Relaxed point defects in Li4GeSe4 (Pnma)

Each is one defect in a periodic cell, named by the atoms that it adds and removes. Nearby atoms may have rearranged, and its site needn't be the most stable one. Unless it was free, the lattice is the bulk crystal's, which may come from another functional.

Se in place of one Li atom (Ge8Li31Se33, charge -3), loosely relaxed in r2SCAN+rVV10:
72
Lattice="0 8.1139 -6.4543 0 8.1139 6.4543 14.7125 0 0" pbc="T T T"
Li 14.661 8.292 -6.231
Li 12.105 8.174 -5.105
Se 2.285 8.141 -4.9
Se 6.455 5.968 -4.666
Se 9.65 7.957 -4.665
Se 13.532 10.16 -4.524
Li 4.725 8.019 -4.217
Ge 1.235 6.208 -4.048
Li 1.556 10.414 -3.61
Li 7.213 11.978 -3.299
Li 7.333 8.023 -3.022
Se 4.846 12.886 -2.582
Li 13.344 6.07 -2.442
Ge 13.252 10.142 -2.172
Li 9.944 3.997 -2.054
Li 9.918 8.19 -2.107
Li 9.828 12.041 -2.103
Se 8.385 10.08 -1.857
Se 3.3 11.254 -1.84
Li 2.457 4.075 -1.722
Se 1.135 6.215 -1.697
Se 5.076 7.896 -1.733
Se 5.028 3.935 -1.625
Se 12.203 12.12 -1.497
Se 0.847 2.049 -1.421
Se 8.763 6.079 -1.441
Se 12.248 8.131 -1.417
Se 8.588 14.114 -1.393
Se 12.335 3.991 -1.322
Li 2.675 8.239 -1.17
Se 0.602 10.048 -1.11
Ge 5.771 10.225 -1.001
Ge 6.029 1.943 -0.866
Li 6.279 5.989 -0.839
Li 6.067 14.121 -0.772
Li 1.533 12.305 -0.548
Li 14.629 7.898 -0.071
Li 14.693 4.142 -0.019
Li 8.538 10.097 0.639
Li 8.555 1.985 0.934
Ge 8.781 6.133 0.911
Ge 8.694 14.09 0.95
Li 12.264 12.174 1.035
Li 12.106 8.125 1.174
Li 12.146 4.039 1.33
Se 2.184 4.234 1.251
Li 4.734 4.192 1.412
Se 6.025 1.965 1.486
Se 2.323 8.098 1.47
Se 13.76 14.255 1.495
Se 13.715 6.12 1.556
Se 6.143 10.057 1.592
Se 6.561 6.111 1.691
Se 9.691 4.14 1.772
Se 9.73 8.085 1.842
Se 9.761 12.154 1.786
Se 2.37 12.352 1.827
Se 13.368 10.129 1.931
Li 4.768 8.044 2.087
Li 4.823 12.064 2.205
Ge 1.312 6.14 2.311
Li 1.133 10.161 2.404
Li 7.327 8.284 3.101
Li 7.38 11.853 3.054
Li 13.371 6.13 4.122
Ge 13.292 10.134 4.257
Li 9.879 8.049 4.467
Se 1.113 6.262 4.648
Se 5.037 8.127 4.744
Se 8.309 10.102 4.824
Se 12.281 8.22 5.181
Li 2.587 8.127 5.372

Se in place of one Li atom (Ge8Li31Se33, charge +2, atomic moments summing to 0.7 μB), loosely relaxed in r2SCAN+rVV10:
72
Lattice="0 8.1139 -6.4543 0 8.1139 6.4543 14.7125 0 0" pbc="T T T"
Li 14.635 8.154 -6.143
Li 12.042 7.922 -5.21
Se 2.303 7.881 -4.897
Se 6.399 6.316 -4.585
Se 9.652 8.255 -4.632
Se 13.384 9.964 -4.591
Li 4.735 8.322 -4.386
Ge 1.268 5.908 -4.123
Li 1.181 9.982 -3.931
Li 7.353 8.397 -3.263
Li 7.411 4.317 -3.134
Li 13.407 5.852 -2.466
Ge 13.245 9.904 -2.239
Li 9.898 12.407 -2.059
Li 9.993 4.247 -2.003
Li 9.928 8.301 -1.997
Se 1.652 13.832 -1.867
Se 1.225 5.855 -1.768
Se 4.914 8.588 -1.797
Se 8.248 10.386 -1.765
Se 5.235 12.504 -1.766
Se 5.03 4.212 -1.693
Se 2.914 11.849 -1.696
Li 2.566 3.755 -1.454
Se 12.412 3.743 -1.402
Se 8.603 6.276 -1.426
Se 12.323 7.914 -1.393
Se 0.763 9.915 -1.394
Se 8.504 14.377 -1.355
Li 2.52 7.957 -1.266
Se 12.285 11.854 -1.343
Ge 6.088 2.211 -0.968
Li 6.121 6.467 -0.879
Ge 6.081 10.385 -0.852
Li 6.083 14.669 -0.615
Li 0.007 3.861 -0.059
Li 14.642 7.828 0.018
Li 14.664 11.818 0.235
Li 8.67 2.204 0.724
Li 8.645 10.357 0.837
Ge 8.674 6.282 0.921
Li 4.846 4.376 0.974
Ge 8.645 14.411 0.996
Li 12.094 3.875 1.172
Li 12.069 7.938 1.229
Li 12.053 11.979 1.266
Se 6.092 2.2 1.39
Se 2.387 3.844 1.365
Se 2.39 7.809 1.359
Se 13.788 14.008 1.437
Se 6.1 10.375 1.469
Se 2.35 12.075 1.533
Se 13.851 5.867 1.601
Se 6.418 6.262 1.721
Se 9.697 4.33 1.778
Se 9.663 8.212 1.823
Se 13.45 9.936 1.838
Se 9.665 12.474 1.853
Li 4.799 8.283 1.991
Ge 1.434 5.833 2.118
Li 4.778 12.411 2.12
Li 1.256 9.854 2.416
Li 7.342 4.042 2.839
Li 7.394 8.197 3.305
Li 13.375 5.771 4.095
Ge 13.397 9.894 4.188
Li 9.99 8.198 4.462
Se 4.987 8.444 4.604
Se 8.302 10.314 4.655
Se 0.953 9.842 4.974
Se 12.436 7.941 5.068
Li 2.712 7.971 5.502

Se in place of one Li atom (Ge8Li31Se33, charge -2, atomic moments summing to 0.6 μB), loosely relaxed in r2SCAN+rVV10:
72
Lattice="0 8.1139 -6.4543 0 8.1139 6.4543 14.7125 0 0" pbc="T T T"
Li 14.65 8.243 -6.243
Li 12.084 8.166 -5.118
Se 2.272 8.081 -4.899
Se 6.448 6.005 -4.692
Se 9.628 8.03 -4.627
Se 13.486 10.141 -4.538
Li 4.717 8.05 -4.277
Ge 1.188 6.168 -4.027
Li 1.475 10.284 -3.698
Li 7.327 8.013 -3.11
Se 4.97 12.934 -2.594
Li 13.284 6.081 -2.407
Ge 13.269 10.14 -2.182
Li 9.967 4.026 -2.072
Li 9.886 8.268 -2.05
Li 9.799 12.093 -2.08
Se 8.19 10.155 -1.834
Se 5.018 3.95 -1.653
Li 2.435 4.042 -1.742
Se 1.071 6.163 -1.673
Se 5.026 7.82 -1.733
Se 3.675 11.165 -1.741
Se 8.776 6.113 -1.451
Se 12.193 12.095 -1.496
Se 0.855 2.012 -1.41
Se 12.241 8.171 -1.371
Se 8.634 14.204 -1.391
Se 12.334 3.959 -1.306
Se 0.701 10.073 -1.266
Li 2.589 8.094 -1.137
Ge 6.03 1.977 -0.879
Li 6.308 5.944 -0.871
Ge 5.772 9.989 -0.92
Li 6.131 14.181 -0.785
Li 1.72 12.226 -0.55
Li 14.69 4.099 0.016
Li 14.638 7.991 -0.011
Li 8.535 10.159 0.684
Li 8.58 2.026 0.847
Ge 8.773 6.169 0.902
Ge 8.704 14.161 0.949
Li 12.269 12.176 1.035
Li 12.114 8.105 1.228
Se 2.192 4.17 1.323
Li 12.137 4.045 1.355
Li 4.725 4.217 1.398
Se 6.05 2.001 1.471
Se 2.297 8.06 1.479
Se 13.717 14.247 1.524
Se 13.722 6.103 1.573
Se 6.534 6.186 1.622
Se 6.073 10.071 1.554
Se 9.662 4.174 1.783
Se 9.711 8.124 1.819
Se 9.745 12.211 1.774
Se 13.361 10.127 1.921
Se 2.338 12.31 1.861
Li 4.703 8.058 2.178
Li 4.793 12.128 2.177
Ge 1.302 6.091 2.34
Li 1.118 10.122 2.432
Li 7.228 3.939 3.009
Li 7.334 8.242 3.136
Li 7.388 11.974 3.075
Li 13.406 6.082 4.156
Ge 13.305 10.116 4.255
Li 9.922 8.121 4.435
Se 1.17 6.172 4.68
Se 5.037 8.151 4.761
Se 8.289 10.147 4.759
Se 12.305 8.19 5.165
Li 2.567 8.108 5.365

Se in place of one Ge atom (Ge7Li32Se33, charge +2), relaxed in r2SCAN+rVV10:
72
Lattice="0 8.1139 -6.4543 0 8.1139 6.4543 14.7125 0 0" pbc="T T T"
Li 14.706 8.109 -6.373
Li 4.823 7.984 -5.375
Li 12.136 8.109 -5.206
Se 2.372 8.038 -4.916
Se 6.383 6.072 -4.716
Se 9.638 8.087 -4.686
Se 13.448 10.14 -4.573
Ge 1.357 6.064 -4.116
Li 1.26 10.145 -3.936
Li 7.269 8.21 -3.465
Li 7.421 4.277 -3.077
Li 13.485 6.104 -2.368
Li 10.051 7.938 -2.153
Ge 13.367 10.141 -2.226
Li 10.066 12.363 -2.16
Li 10.013 4.093 -2.017
Se 4.952 8.27 -1.931
Se 4.946 12.008 -1.921
Se 1.307 6.063 -1.763
Se 8.18 10.148 -1.793
Se 4.998 3.994 -1.708
Se 0.916 2.025 -1.381
Se 12.402 3.992 -1.361
Se 8.576 6.088 -1.412
Se 0.892 10.138 -1.389
Se 8.576 14.196 -1.411
Se 12.371 8.192 -1.346
Se 12.38 12.094 -1.346
Li 2.494 8.147 -1.163
Li 2.49 12.13 -1.153
Li 2.522 3.999 -1.146
Ge 6.083 2.027 -0.979
Se 5.97 10.14 -0.937
Li 6.1 6.215 -0.843
Li 6.101 14.069 -0.838
Li 14.708 4.071 0.071
Li 14.687 8.168 0.129
Li 14.685 12.099 0.145
Li 8.641 2.029 0.645
Li 8.776 10.145 0.81
Ge 8.656 6.068 0.941
Ge 8.659 14.219 0.943
Li 4.82 4.186 1.067
Li 12.14 4.062 1.248
Li 12.134 8.085 1.281
Li 12.135 12.196 1.279
Se 6.118 2.03 1.369
Se 2.371 4.129 1.529
Se 13.828 6.086 1.534
Se 2.355 8.061 1.45
Se 6.179 10.144 1.451
Se 2.348 12.219 1.46
Se 13.825 14.201 1.529
Se 6.379 6.095 1.735
Se 9.641 4.088 1.767
Se 9.671 7.98 1.828
Se 9.676 12.309 1.829
Se 13.439 10.14 1.889
Li 4.723 8.108 2.157
Li 4.723 12.178 2.151
Ge 1.364 6.104 2.334
Li 1.257 10.137 2.509
Li 7.267 3.963 2.99
Li 7.419 7.896 3.376
Li 13.499 6.065 4.094
Ge 13.386 10.141 4.243
Li 10.01 8.082 4.438
Se 8.235 10.145 4.494
Se 1.323 6.108 4.687
Se 5.003 8.171 4.749
Se 12.4 8.178 5.093
Li 2.527 8.172 5.319

Se in place of one Ge atom (Ge7Li32Se33, charge +1, atomic moments summing to 0.6 μB), relaxed in r2SCAN+rVV10:
72
Lattice="0 8.1139 -6.4543 0 8.1139 6.4543 14.7125 0 0" pbc="T T T"
Li 0 8.12 -6.382
Li 4.811 7.98 -5.316
Li 12.123 8.113 -5.208
Se 2.331 8.042 -4.983
Se 6.4 6.07 -4.707
Se 9.648 8.066 -4.661
Se 13.457 10.14 -4.593
Ge 1.335 6.081 -4.14
Li 1.274 10.142 -3.951
Li 7.263 8.223 -3.418
Li 7.411 4.183 -3.121
Li 13.471 6.093 -2.387
Ge 13.377 10.141 -2.241
Li 9.974 8.051 -2.077
Li 9.981 12.242 -2.08
Li 10.009 4.093 -2.024
Se 4.975 8.209 -1.939
Se 4.97 12.069 -1.932
Se 1.285 6.083 -1.788
Se 8.299 10.148 -1.795
Se 5.02 4 -1.676
Se 0.92 2.025 -1.424
Se 12.406 3.984 -1.373
Se 8.606 6.085 -1.408
Se 12.372 8.19 -1.381
Se 0.905 10.138 -1.406
Se 12.377 12.094 -1.382
Se 8.607 14.201 -1.408
Li 2.525 4.019 -1.188
Li 2.548 8.131 -1.17
Li 2.543 12.15 -1.164
Ge 6.108 2.028 -0.944
Se 5.985 10.14 -0.915
Li 6.131 6.214 -0.832
Li 6.132 14.07 -0.832
Li 0.002 4.055 0.066
Li 14.696 8.143 0.083
Li 14.694 12.128 0.094
Li 8.645 2.03 0.719
Li 8.665 10.146 0.833
Ge 8.666 6.073 0.946
Ge 8.667 14.215 0.945
Li 4.809 4.19 1.128
Li 12.128 4.058 1.248
Li 12.121 8.099 1.238
Li 12.122 12.183 1.237
Se 6.097 2.03 1.404
Se 2.33 4.123 1.469
Se 13.799 6.092 1.512
Se 2.349 8.042 1.45
Se 2.343 12.238 1.456
Se 13.797 14.194 1.51
Se 6.138 10.144 1.613
Se 6.399 6.096 1.748
Se 9.652 4.11 1.794
Se 9.672 8.005 1.819
Se 9.676 12.286 1.82
Se 13.438 10.14 1.861
Li 4.733 8.106 2.17
Li 4.731 12.179 2.169
Ge 1.339 6.087 2.312
Li 1.253 10.138 2.475
Li 7.263 3.949 3.037
Li 7.409 7.993 3.332
Li 13.476 6.077 4.071
Ge 13.389 10.142 4.216
Li 10.006 8.082 4.429
Se 8.307 10.146 4.627
Se 1.289 6.088 4.663
Se 5.024 8.169 4.777
Se 12.403 8.187 5.082
Li 2.529 8.149 5.271

Li in place of one Se atom (Ge8Li33Se31, charge +3), loosely relaxed in r2SCAN+rVV10:
72
Lattice="0 8.1139 -6.4543 0 8.1139 6.4543 14.7125 0 0" pbc="T T T"
Li 4.721 7.799 -5.548
Li 12.2 8.127 -5.257
Se 13.884 6.196 -4.855
Se 2.4 8.195 -4.757
Se 6.372 6.018 -4.661
Se 9.694 7.92 -4.742
Se 13.286 10.214 -4.491
Ge 1.376 6.204 -3.968
Li 0.983 10.192 -3.989
Li 3.734 10.245 -3.708
Li 7.405 8.166 -3.626
Li 7.47 4.037 -3.116
Li 13.503 6.193 -2.281
Li 10.224 7.735 -2.257
Ge 13.333 10.23 -2.141
Li 10.046 12.102 -2.089
Li 10.024 3.928 -1.946
Se 4.876 11.809 -1.901
Se 8.209 9.924 -1.759
Se 5.029 3.856 -1.664
Se 1.306 6.118 -1.626
Se 0.932 2.047 -1.381
Se 8.673 5.991 -1.405
Se 0.928 10.243 -1.389
Se 8.526 13.969 -1.39
Se 12.419 4.04 -1.348
Se 12.391 12.2 -1.264
Li 2.522 4 -1.207
Se 12.387 8.276 -1.224
Li 2.358 8.212 -1.002
Ge 6.106 1.881 -0.937
Li 6.29 5.894 -0.863
Li 2.553 12.23 -0.923
Li 6.063 13.981 -0.835
Ge 6.313 10.542 -0.686
Li 0.173 16.167 -0.034
Li 14.679 4.067 0.072
Li 14.688 12.256 0.148
Li 14.621 8.299 0.247
Li 8.717 1.938 0.714
Li 8.853 9.932 0.831
Li 4.86 4.182 0.966
Ge 8.722 5.986 0.956
Ge 8.649 14.046 0.963
Li 12.103 4.165 1.275
Se 6.052 1.913 1.446
Li 12.135 8.124 1.414
Li 12.146 12.303 1.374
Se 2.385 4.078 1.525
Se 13.882 6.11 1.548
Se 6.166 10.124 1.52
Se 2.397 8.079 1.602
Se 2.386 12.373 1.595
Se 6.415 6.024 1.679
Se 9.643 4 1.807
Se 9.701 7.857 1.947
Se 13.427 10.215 1.894
Se 9.666 12.142 1.863
Li 4.826 7.991 2.113
Li 4.746 12.137 2.231
Ge 1.377 6.061 2.397
Li 1.193 10.304 2.481
Li 7.282 3.878 3.007
Li 7.476 7.784 3.435
Li 13.52 6.105 4.102
Ge 13.397 10.192 4.247
Li 2.497 8.321 4.361
Li 10.028 7.872 4.58
Se 1.363 6.123 4.745
Se 5.018 8.055 4.74
Se 8.296 9.987 4.679
Se 12.448 8.213 5.087

Li in place of one Se atom (Ge8Li33Se31, charge -1), relaxed in r2SCAN+rVV10:
72
Lattice="0 8.1139 -6.4543 0 8.1139 6.4543 14.7125 0 0" pbc="T T T"
Li 4.944 7.878 -5.535
Li 12.112 8.157 -5.272
Se 2.397 8.098 -4.93
Se 9.703 8.131 -4.647
Se 13.415 10.18 -4.636
Se 6.542 6.164 -4.544
Ge 1.314 6.145 -4.119
Li 1.118 10.142 -4.056
Li 7.339 8.501 -3.612
Li 3.955 10.601 -3.614
Li 7.026 11.795 -3.236
Li 7.233 4.348 -2.683
Li 13.338 6.128 -2.474
Ge 13.392 10.206 -2.256
Li 9.965 3.874 -2.046
Li 9.851 8.179 -1.979
Se 1.099 6.137 -1.78
Li 9.777 11.924 -1.823
Se 4.834 5.123 -1.678
Se 8.045 9.936 -1.553
Se 4.913 11.697 -1.602
Se 1.01 2.014 -1.508
Se 0.937 10.174 -1.505
Se 12.417 3.967 -1.437
Li 2.584 4.126 -1.409
Se 12.355 8.254 -1.435
Se 12.324 12.13 -1.425
Ge 5.745 1.979 -1.273
Se 8.853 5.995 -1.261
Se 8.706 14.147 -1.339
Li 3.353 7.066 -0.953
Li 2.598 12.256 -1.043
Li 6.441 6.713 -0.711
Li 6.212 13.71 -0.717
Ge 5.702 9.585 -0.612
Li 0.158 8.069 -0.18
Li 0.019 0.06 0.012
Li 0.012 4.016 -0.007
Li 14.691 12.18 -0.023
Li 8.489 2.086 0.714
Li 5.006 4.371 0.696
Li 8.426 10.117 1.046
Ge 8.742 14.235 1.006
Ge 8.774 5.991 1.098
Li 12.055 4.062 1.189
Li 12.152 8.148 1.153
Li 12.124 12.175 1.183
Se 5.948 2.053 1.367
Se 2.392 4.065 1.429
Se 13.861 6.082 1.424
Se 2.459 7.929 1.393
Se 13.812 14.252 1.436
Se 2.36 12.319 1.517
Se 5.973 10.176 1.771
Se 13.524 10.157 1.794
Se 9.727 12.269 1.836
Se 6.512 6.06 1.855
Se 9.75 7.976 1.912
Se 9.661 3.99 1.969
Ge 1.372 6.035 2.3
Li 4.758 12.358 2.344
Li 4.786 8.046 2.385
Li 1.336 10.091 2.358
Li 7.37 7.971 3.496
Li 13.396 6.087 3.968
Ge 13.453 10.155 4.147
Li 9.952 8.177 4.525
Se 1.18 6.06 4.647
Se 8.249 10.119 4.725
Se 5.032 7.659 4.866
Se 12.441 8.218 5.021
Li 2.616 8.009 5.275

Li in place of one Se atom (Ge8Li33Se31, charge -3), relaxed in r2SCAN+rVV10:
72
Lattice="0 8.1139 -6.4543 0 8.1139 6.4543 14.7125 0 0" pbc="T T T"
Li 14.657 8.232 -6.257
Li 4.884 8.023 -5.541
Se 2.334 7.791 -5.063
Li 12.144 8.111 -5.141
Se 6.502 6.297 -4.661
Se 9.703 8.273 -4.653
Se 6.004 10.173 -4.749
Se 13.572 10.038 -4.573
Ge 1.233 5.884 -4.172
Li 1.303 9.836 -3.811
Li 7.435 8.492 -3.334
Li 7.291 12.018 -3.178
Li 7.141 4.262 -3.114
Li 4.094 10.102 -3.018
Li 13.24 5.948 -2.456
Li 9.863 4.143 -1.952
Se 4.687 5.075 -2.006
Li 10.014 8.363 -1.958
Ge 13.675 10.181 -2.033
Li 9.832 12.284 -2.01
Se 0.989 5.819 -1.837
Se 1.202 13.821 -1.815
Se 8.137 2.265 -1.672
Se 5.126 12.132 -1.707
Se 8.362 10.263 -1.583
Se 2.284 9.508 -1.529
Se 12.187 12.111 -1.486
Se 12.424 8.108 -1.448
Se 8.701 14.419 -1.399
Se 12.33 3.815 -1.345
Se 8.659 6.292 -1.338
Li 3.118 7.14 -1.283
Li 2.593 3.974 -1.236
Li 2.733 11.901 -1.087
Ge 5.677 2.379 -0.905
Ge 5.945 9.892 -0.865
Li 6.23 14.195 -0.885
Li 6.213 6.388 -0.722
Li 0.38 8.012 -0.53
Li 14.579 12.126 -0.119
Li 14.648 3.666 0.163
Li 8.438 2.188 0.803
Li 8.534 10.346 0.924
Ge 8.717 14.41 0.949
Ge 8.694 6.28 1.021
Li 12.002 12.106 1.03
Li 12.194 7.992 1.063
Se 2.392 3.809 1.44
Se 13.83 5.903 1.433
Se 2.378 7.653 1.368
Se 2.178 12.03 1.399
Se 13.716 14.114 1.422
Li 12.136 3.91 1.47
Se 6.05 10.323 1.588
Se 9.608 4.26 1.833
Se 6.436 6.302 1.808
Se 13.382 10.082 1.773
Se 9.738 8.209 1.87
Se 9.677 12.467 1.894
Li 4.622 12.424 2.019
Li 4.819 4.317 2.051
Ge 1.331 5.761 2.292
Li 4.654 8.313 2.284
Li 1.206 9.825 2.275
Li 7.247 8.429 3.307
Li 13.397 5.981 4.015
Ge 13.371 10.057 4.136
Li 9.925 8.43 4.51
Se 4.922 8.104 4.806
Se 0.954 9.954 4.864
Se 12.394 8.116 5.025
Li 2.477 7.782 5.214

Li in place of one Se atom (Ge8Li33Se31, charge +2, atomic moments summing to 0.6 μB), relaxed in r2SCAN+rVV10:
72
Lattice="0 8.1139 -6.4543 0 8.1139 6.4543 14.7125 0 0" pbc="T T T"
Li 4.649 7.688 -5.623
Li 12.146 8.028 -5.162
Se 2.331 8.159 -4.902
Se 6.436 6.146 -4.738
Se 9.659 8.053 -4.63
Se 13.294 10.133 -4.525
Li 0.972 10.123 -4.081
Ge 1.353 6.206 -4.008
Li 7.447 4.143 -3.19
Li 7.391 8.038 -3.117
Li 3.484 10.169 -3.078
Li 7.381 12.262 -3.117
Li 13.493 6.075 -2.344
Li 10.084 4.147 -2.164
Ge 13.421 10.136 -2.178
Li 2.539 3.918 -2.076
Li 10.025 8.163 -1.973
Li 10.022 12.135 -1.978
Se 4.992 8.293 -1.878
Se 4.992 12.014 -1.854
Se 8.269 10.151 -1.789
Se 5.088 3.999 -1.698
Se 1.319 6.097 -1.655
Se 0.955 2.02 -1.452
Se 8.667 6.097 -1.463
Se 8.667 14.2 -1.463
Se 1.043 10.132 -1.436
Se 12.428 3.967 -1.346
Se 12.457 8.174 -1.309
Se 12.451 12.093 -1.308
Ge 6.209 2.041 -0.913
Li 6.192 6.243 -0.927
Li 2.675 8.048 -0.901
Ge 6.065 10.148 -0.878
Li 2.669 12.228 -0.894
Li 6.192 14.066 -0.916
Li 0.123 4.116 -0.057
Li 0.111 16.155 -0.054
Li 0.022 8.069 0.066
Li 0.017 12.19 0.07
Li 9.35 2.034 0.478
Li 4.611 4.538 0.798
Li 8.653 10.148 0.763
Ge 8.695 6.061 0.895
Ge 8.7 14.236 0.896
Li 12.148 4.126 1.287
Li 12.155 8.059 1.288
Li 12.156 12.206 1.288
Se 6.141 10.144 1.472
Se 2.331 3.981 1.569
Se 13.867 6.048 1.561
Se 13.865 14.22 1.561
Se 6.43 6.036 1.709
Se 2.398 7.94 1.677
Se 9.678 8.02 1.749
Se 2.393 12.312 1.673
Se 9.681 12.278 1.749
Se 9.657 4.131 1.824
Se 13.415 10.132 1.862
Li 4.87 8.067 2.019
Li 4.871 12.228 1.991
Li 1.165 10.124 2.384
Ge 1.352 5.938 2.457
Li 7.448 8.045 3.261
Li 13.481 6.079 4.111
Ge 13.408 10.134 4.217
Li 10.078 8.04 4.292
Li 2.537 8.225 4.418
Se 8.395 10.152 4.616
Se 1.302 6.055 4.808
Se 5.091 8.189 4.768
Se 12.422 8.194 5.111

Li in place of one Ge atom (Ge7Li33Se32, charge -3), relaxed in r2SCAN+rVV10:
72
Lattice="0 8.1139 -6.4543 0 8.1139 6.4543 14.7125 0 0" pbc="T T T"
Li 12.149 8.143 -5.344
Se 2.311 7.997 -5.062
Se 9.803 7.956 -4.7
Se 13.519 10.139 -4.669
Se 6.558 6.085 -4.606
Ge 1.273 6.075 -4.195
Li 4.747 8.019 -4.193
Li 1.347 10.141 -4.045
Li 7.235 8.009 -2.758
Li 7.232 12.277 -2.771
Li 13.349 6.077 -2.506
Ge 13.45 10.141 -2.306
Li 9.96 8.285 -2.135
Li 9.96 12.003 -2.14
Se 8.394 10.146 -1.953
Li 9.829 4.018 -1.947
Se 5.037 3.993 -1.82
Se 1.122 6.075 -1.839
Se 4.935 12.346 -1.766
Se 4.942 7.946 -1.736
Se 0.962 2.024 -1.497
Se 8.266 2.03 -1.477
Se 12.378 3.95 -1.474
Se 12.413 8.206 -1.457
Se 0.983 10.14 -1.509
Se 12.414 12.077 -1.459
Se 8.736 6.178 -1.377
Se 8.737 14.106 -1.373
Li 2.663 4.176 -1.207
Li 2.656 7.993 -1.207
Li 2.657 12.288 -1.209
Li 5.932 10.153 -1
Ge 5.926 2.023 -0.891
Li 6.119 6.023 -0.749
Li 6.114 14.252 -0.745
Li 0.021 4.079 -0.075
Li 0.024 8.091 -0.072
Li 0.026 12.195 -0.079
Li 8.492 10.146 0.54
Ge 8.759 6.176 0.975
Ge 8.759 14.112 0.979
Li 12.153 4.026 1.115
Li 12.083 8.178 1.14
Li 12.086 12.106 1.137
Li 8.422 2.03 1.268
Se 5.84 2.029 1.45
Se 2.301 4.17 1.389
Se 13.736 6.097 1.419
Se 2.307 8.017 1.42
Se 2.307 12.263 1.418
Se 13.739 14.19 1.417
Se 6.204 10.149 1.494
Li 4.898 8.121 1.705
Se 9.807 4.222 1.751
Se 6.561 6.083 1.845
Se 13.521 10.141 1.775
Li 4.885 12.156 1.779
Se 9.716 8.16 1.851
Se 9.722 12.132 1.855
Li 4.742 4.155 2.236
Ge 1.27 6.093 2.26
Li 1.326 10.141 2.418
Li 7.272 8.498 3.054
Li 7.284 11.789 3.057
Li 13.348 6.092 3.95
Ge 13.431 10.141 4.13
Li 9.824 8.154 4.504
Se 1.12 6.095 4.616
Se 5.045 8.169 4.627
Se 12.373 8.222 4.978
Li 2.673 7.985 5.249
Li 0.023 8.091 6.382

Ge in place of one Se atom (Ge9Li32Se31, charge -2), relaxed in r2SCAN+rVV10:
72
Lattice="0 8.1139 -6.4543 0 8.1139 6.4543 14.7125 0 0" pbc="T T T"
Li 12.112 8.063 -5.157
Se 2.268 8.111 -4.955
Se 6.43 6.058 -4.664
Se 13.408 10.134 -4.661
Se 9.626 8.033 -4.643
Li 4.709 8.127 -4.429
Ge 1.333 6.087 -4.141
Li 1.117 10.137 -3.908
Li 7.405 4.072 -3.176
Li 7.327 8.13 -3.24
Li 7.328 12.157 -3.235
Li 13.392 5.972 -2.416
Ge 13.491 10.136 -2.238
Li 9.901 8.075 -2.051
Li 10.026 4.156 -2.023
Li 9.902 12.207 -2.048
Se 1.294 6.002 -1.788
Se 5.024 8.195 -1.807
Se 5.025 12.085 -1.804
Se 5 3.967 -1.737
Se 8.281 10.142 -1.734
Se 0.864 2.03 -1.567
Se 12.273 8.129 -1.578
Se 12.276 12.148 -1.58
Se 8.526 6.087 -1.402
Se 8.526 14.194 -1.401
Se 12.317 4.031 -1.246
Li 2.504 3.915 -1.128
Li 2.566 8.066 -1.143
Ge 0.919 10.137 -1.12
Li 2.565 12.209 -1.15
Ge 6.06 2.028 -0.923
Ge 6.027 10.14 -0.938
Li 6.036 6.102 -0.751
Li 6.037 14.182 -0.749
Li 14.665 7.829 -0.308
Li 14.671 12.45 -0.31
Li 14.583 0.21 0.061
Li 14.582 3.84 0.07
Li 8.645 2.029 0.771
Li 8.656 10.142 0.818
Ge 8.68 6.106 0.953
Li 12.316 8.299 0.982
Se 14.149 10.137 0.955
Li 12.317 11.973 0.977
Ge 8.681 14.178 0.953
Li 12.116 4.099 1.319
Se 6.116 2.029 1.437
Se 2.477 7.913 1.431
Se 6.127 10.142 1.425
Se 2.474 12.363 1.428
Se 2.27 4.05 1.508
Se 13.818 6.111 1.486
Se 13.813 14.163 1.485
Se 9.625 4.139 1.816
Se 6.429 6.109 1.788
Se 9.757 8.032 1.798
Se 9.76 12.254 1.798
Li 4.711 4.044 2.03
Li 4.808 8.12 2.131
Li 4.807 12.163 2.129
Ge 1.335 6.074 2.32
Li 1.434 10.14 2.417
Li 7.407 8.095 3.281
Ge 13.182 10.154 3.936
Li 13.396 6.188 4.038
Li 10.027 8.015 4.433
Se 1.296 6.168 4.672
Se 5.004 8.2 4.72
Se 8.299 10.144 4.694
Se 12.325 8.143 5.189
Li 2.505 8.258 5.321

Ge in place of one Se atom (Ge9Li32Se31, charge -1, atomic moments summing to 0.5 μB), loosely relaxed in r2SCAN+rVV10:
72
Lattice="0 8.1139 -6.4543 0 8.1139 6.4543 14.7125 0 0" pbc="T T T"
Li 12.078 8.074 -5.199
Se 2.273 8.101 -4.98
Se 6.443 6.059 -4.665
Se 13.39 10.135 -4.682
Se 9.632 8.038 -4.636
Li 4.733 8.116 -4.443
Ge 1.314 6.112 -4.149
Li 1.108 10.137 -4.046
Li 7.345 8.138 -3.25
Li 7.402 4.078 -3.166
Li 13.377 5.953 -2.428
Ge 13.401 10.134 -2.293
Li 10.012 4.13 -2.016
Li 9.905 8.08 -2.045
Li 9.907 12.202 -2.041
Se 1.281 6.076 -1.789
Se 5.059 8.195 -1.818
Se 5.058 12.087 -1.817
Se 5 3.971 -1.739
Se 8.305 10.142 -1.728
Se 12.306 8.124 -1.571
Se 12.309 12.151 -1.573
Se 0.864 2.028 -1.547
Se 8.556 6.085 -1.4
Se 8.556 14.196 -1.4
Se 12.324 4.021 -1.266
Li 2.508 3.941 -1.158
Li 2.694 8.021 -1.072
Ge 0.849 10.137 -1.091
Li 2.693 12.254 -1.073
Ge 6.053 2.028 -0.924
Ge 6.056 10.142 -0.933
Li 6.066 6.095 -0.754
Li 6.067 14.189 -0.752
Li 14.606 7.724 -0.235
Li 14.61 12.552 -0.235
Li 14.58 0.181 0.029
Li 14.579 3.868 0.037
Li 8.638 2.029 0.769
Li 8.641 10.141 0.833
Ge 8.691 6.1 0.952
Li 12.254 8.316 1.007
Se 14.171 10.139 0.951
Li 12.255 11.959 1.003
Ge 8.692 14.183 0.952
Li 12.081 4.089 1.273
Se 6.109 2.029 1.433
Se 6.108 10.142 1.425
Se 2.275 4.062 1.48
Se 13.788 6.101 1.507
Se 2.45 7.927 1.466
Se 2.45 12.353 1.466
Se 13.784 14.174 1.505
Se 9.632 4.134 1.823
Se 6.442 6.108 1.788
Se 9.757 8.034 1.802
Se 9.761 12.252 1.802
Li 4.734 4.054 2.014
Li 4.819 8.105 2.127
Li 4.818 12.178 2.127
Ge 1.318 6.053 2.308
Li 1.446 10.143 2.464
Li 7.346 4.035 3.209
Li 7.402 8.09 3.29
Ge 13.192 10.151 3.943
Li 13.383 6.208 4.028
Li 10.013 8.04 4.44
Se 1.286 6.092 4.666
Se 5.003 8.196 4.716
Se 8.29 10.144 4.691
Se 12.331 8.15 5.173
Li 2.509 8.229 5.293
